Relaxed structures: P63mc CdS(10-10) on P4mm BaTiO3(100)

3 cells of CdS(10-10) on 5 of BaTiO3(100), with [1-210] along [001]; the film is strained by −2.0% and −2.7% in the plane and +2.8% along its normal. The learned potential PET-MAD placed the film on the substrate, for up to three pairs of terminations. DFT then relaxed up to 6 Å on each side of the interface, with the rest of the substrate held and the rest of the film rigid, and the same atoms of each slab alone.

The strained slab of P63mc CdS(10-10) alone (36 Cd and 36 S atoms), relaxed in r2SCAN+rVV10:
72
Lattice="0 4.0379 0 -19.8808 0 0 0 0 33.6" pbc="T T F"
S -16.841 1.466 6.731
S -10.213 1.466 6.731
S -3.587 1.466 6.731
Cd -14.593 1.467 7.556
Cd -7.966 1.467 7.555
Cd -1.339 1.467 7.556
Cd -17.445 3.484 8.073
Cd -10.818 3.484 8.073
Cd -4.191 3.484 8.073
S -13.372 3.487 8.298
S -6.746 3.487 8.298
S -0.118 3.487 8.298
S -16.687 3.479 10.554
S -10.06 3.479 10.554
S -3.434 3.479 10.554
Cd -14.169 3.486 10.707
Cd -7.542 3.486 10.707
Cd -0.915 3.486 10.707
Cd -17.411 1.457 11.888
S -13.315 1.469 11.918
Cd -10.784 1.457 11.888
S -6.688 1.469 11.918
Cd -4.157 1.457 11.888
S -0.061 1.469 11.918
S -16.625 1.465 14.29
Cd -14.097 1.461 14.321
S -9.998 1.465 14.29
Cd -7.47 1.461 14.321
S -3.372 1.465 14.29
Cd -0.843 1.461 14.321
Cd -17.411 3.476 15.581
S -13.315 3.488 15.612
Cd -10.784 3.476 15.581
S -6.688 3.488 15.612
Cd -4.157 3.476 15.581
S -0.061 3.488 15.612
S -16.625 3.484 17.983
Cd -14.097 3.48 18.015
S -9.998 3.484 17.983
Cd -7.47 3.48 18.015
S -3.372 3.484 17.983
Cd -0.843 3.48 18.015
Cd -17.411 1.457 19.274
S -13.315 1.469 19.305
Cd -10.784 1.457 19.274
S -6.688 1.469 19.305
Cd -4.157 1.457 19.274
S -0.061 1.469 19.305
S -16.625 1.465 21.677
Cd -14.097 1.461 21.708
S -9.998 1.465 21.677
Cd -7.47 1.461 21.708
S -3.372 1.465 21.677
Cd -0.843 1.461 21.708
Cd -17.48 3.482 22.889
Cd -10.853 3.482 22.889
Cd -4.226 3.482 22.889
S -13.372 3.482 23.041
S -6.745 3.482 23.041
S -0.118 3.482 23.041
S -16.683 3.483 25.302
S -10.057 3.483 25.302
S -3.43 3.483 25.302
Cd -14.129 3.483 25.523
Cd -7.502 3.483 25.523
Cd -0.875 3.483 25.523
Cd -17.903 1.464 26.042
Cd -11.276 1.464 26.042
Cd -4.649 1.464 26.042
S -13.523 1.465 26.869
S -6.896 1.465 26.869
S -0.269 1.465 26.869

The interface (25 Ba, 36 Cd, 75 O, 36 S and 25 Ti atoms), relaxed in r2SCAN+rVV10:
197
Lattice="0 4.0379 0 -19.8808 0 0 0 0 53.76" pbc="T T F"
O -19.785 1.929 6.701
O -15.808 1.929 6.701
O -11.832 1.929 6.701
O -7.856 1.929 6.701
O -3.88 1.929 6.701
O -17.846 3.887 6.723
O -13.87 3.887 6.723
O -9.893 3.887 6.723
O -5.917 3.887 6.723
O -1.941 3.887 6.723
Ti -17.969 2.096 6.834
Ti -13.993 2.096 6.834
Ti -10.016 2.096 6.834
Ti -6.04 2.096 6.834
Ti -2.064 2.096 6.834
Ba -15.923 0.009 8.634
Ba -11.947 0.009 8.634
Ba -7.971 0.009 8.634
Ba -3.995 0.009 8.634
Ba -0.019 0.009 8.634
O -17.87 1.966 8.714
O -13.894 1.966 8.714
O -9.918 1.966 8.714
O -5.942 1.966 8.714
O -1.966 1.966 8.714
O -19.833 1.962 10.701
O -15.857 1.962 10.701
O -11.88 1.962 10.701
O -7.904 1.962 10.701
O -3.928 1.962 10.701
Ti -17.962 2.101 10.719
Ti -13.986 2.101 10.719
Ti -10.009 2.101 10.719
Ti -6.033 2.101 10.719
Ti -2.057 2.101 10.719
O -17.873 3.935 10.704
O -13.897 3.935 10.704
O -9.921 3.935 10.704
O -5.945 3.935 10.704
O -1.969 3.935 10.704
Ba -15.905 0.013 12.687
Ba -11.928 0.013 12.687
Ba -7.952 0.013 12.687
Ba -3.976 0.013 12.687
Ba 0 0.013 12.687
O -17.893 1.974 12.687
O -13.917 1.974 12.687
O -9.94 1.974 12.687
O -5.964 1.974 12.687
O -1.988 1.974 12.687
O -15.905 1.974 14.675
O -11.928 1.974 14.675
O -7.952 1.974 14.675
O -3.976 1.974 14.675
O 0 1.974 14.675
Ti -17.893 2.087 14.675
Ti -13.917 2.087 14.675
Ti -9.94 2.087 14.675
Ti -5.964 2.087 14.675
Ti -1.988 2.087 14.675
O -17.893 3.953 14.675
O -13.917 3.953 14.675
O -9.94 3.953 14.675
O -5.964 3.953 14.675
O -1.988 3.953 14.675
Ba -15.905 0.013 16.663
Ba -11.928 0.013 16.663
Ba -7.952 0.013 16.663
Ba -3.976 0.013 16.663
Ba 0 0.013 16.663
O -17.893 1.974 16.663
O -13.917 1.974 16.663
O -9.94 1.974 16.663
O -5.964 1.974 16.663
O -1.988 1.974 16.663
O -15.905 1.974 18.651
O -11.928 1.974 18.651
O -7.952 1.974 18.651
O -3.976 1.974 18.651
O 0 1.974 18.651
Ti -17.893 2.087 18.651
Ti -13.917 2.087 18.651
Ti -9.94 2.087 18.651
Ti -5.964 2.087 18.651
Ti -1.988 2.087 18.651
O -17.893 3.953 18.651
O -13.917 3.953 18.651
O -9.94 3.953 18.651
O -5.964 3.953 18.651
O -1.988 3.953 18.651
Ba -15.898 0.009 20.619
Ba -11.937 0.011 20.631
Ba -7.919 0.012 20.647
Ba -3.968 0.008 20.609
Ba -0.019 0.011 20.643
O -13.908 1.962 20.572
O -6.003 1.967 20.593
O -1.951 1.97 20.6
O -17.913 1.984 20.688
O -9.934 1.988 20.713
O -15.938 1.972 22.586
O -3.974 1.98 22.555
Ti -13.91 2.058 22.623
O -13.912 3.969 22.57
O -5.975 3.965 22.625
O -1.976 3.969 22.635
O -19.842 1.971 22.731
O -11.907 1.97 22.669
O -8.003 1.969 22.733
Ti -17.867 2.087 22.651
Ti -9.93 2.092 22.651
Ti -5.925 2.066 22.669
Ti -1.985 2.066 22.677
O -17.885 3.954 22.739
O -9.95 3.953 22.763
O -14.004 1.959 24.416
Ba -3.956 0.003 24.54
O -5.851 1.956 24.486
O -2.088 1.967 24.508
Ba -12.032 0.008 24.587
Ba -7.91 0.013 24.649
Ba -0.035 0.014 24.628
Ba -15.825 4.033 24.562
O -17.735 1.975 24.783
O -9.978 1.976 24.866
Cd -17.589 2.015 27.013
Cd -10.436 2.023 27.009
S -12.993 2.049 27.233
S -6.864 2.05 27.324
S -0.197 2.037 27.281
Cd -4.561 2.033 27.976
S -16.489 0 28.204
Cd -13.847 0.03 28.392
S -9.962 0.006 28.464
S -3.238 0.015 28.463
Cd -0.602 0.018 28.643
Cd -7.507 0.03 28.7
Cd -17.097 0.02 30.735
S -13.228 0.012 30.864
Cd -10.717 0.021 30.892
Cd -3.944 0.021 30.924
S -19.67 0.011 30.972
S -6.457 0.011 30.95
Cd -13.938 2.028 32.147
Cd -7.311 2.028 32.147
Cd -0.684 2.028 32.147
S -16.469 2.04 32.178
S -9.842 2.04 32.178
S -3.215 2.04 32.178
S -19.779 2.036 34.55
S -13.152 2.036 34.55
S -6.525 2.036 34.55
Cd -17.25 2.032 34.581
Cd -10.623 2.032 34.581
Cd -3.996 2.032 34.581
Cd -13.938 0.009 35.841
Cd -7.311 0.009 35.841
Cd -0.684 0.009 35.841
S -16.469 0.021 35.871
S -9.842 0.021 35.871
S -3.215 0.021 35.871
S -19.779 0.017 38.243
S -13.152 0.017 38.243
S -6.525 0.017 38.243
Cd -17.25 0.013 38.275
Cd -10.623 0.013 38.275
Cd -3.996 0.013 38.275
Cd -13.938 2.028 39.534
Cd -7.311 2.028 39.534
Cd -0.684 2.028 39.534
S -16.469 2.04 39.565
S -9.842 2.04 39.565
S -3.215 2.04 39.565
S -19.779 2.036 41.937
S -13.152 2.036 41.937
S -6.525 2.036 41.937
Cd -17.25 2.032 41.968
Cd -10.623 2.032 41.968
Cd -3.996 2.032 41.968
Cd -14.006 0.015 43.149
Cd -7.379 0.015 43.149
Cd -0.752 0.015 43.149
S -16.526 0.015 43.301
S -9.899 0.015 43.301
S -3.272 0.015 43.301
S -19.837 0.017 45.562
S -13.21 0.017 45.562
S -6.583 0.017 45.562
Cd -17.282 0.016 45.783
Cd -10.655 0.016 45.783
Cd -4.028 0.016 45.783
Cd -14.43 2.035 46.302
Cd -7.803 2.035 46.302
Cd -1.176 2.035 46.302
S -16.677 2.036 47.129
S -10.05 2.036 47.129
S -3.423 2.036 47.129
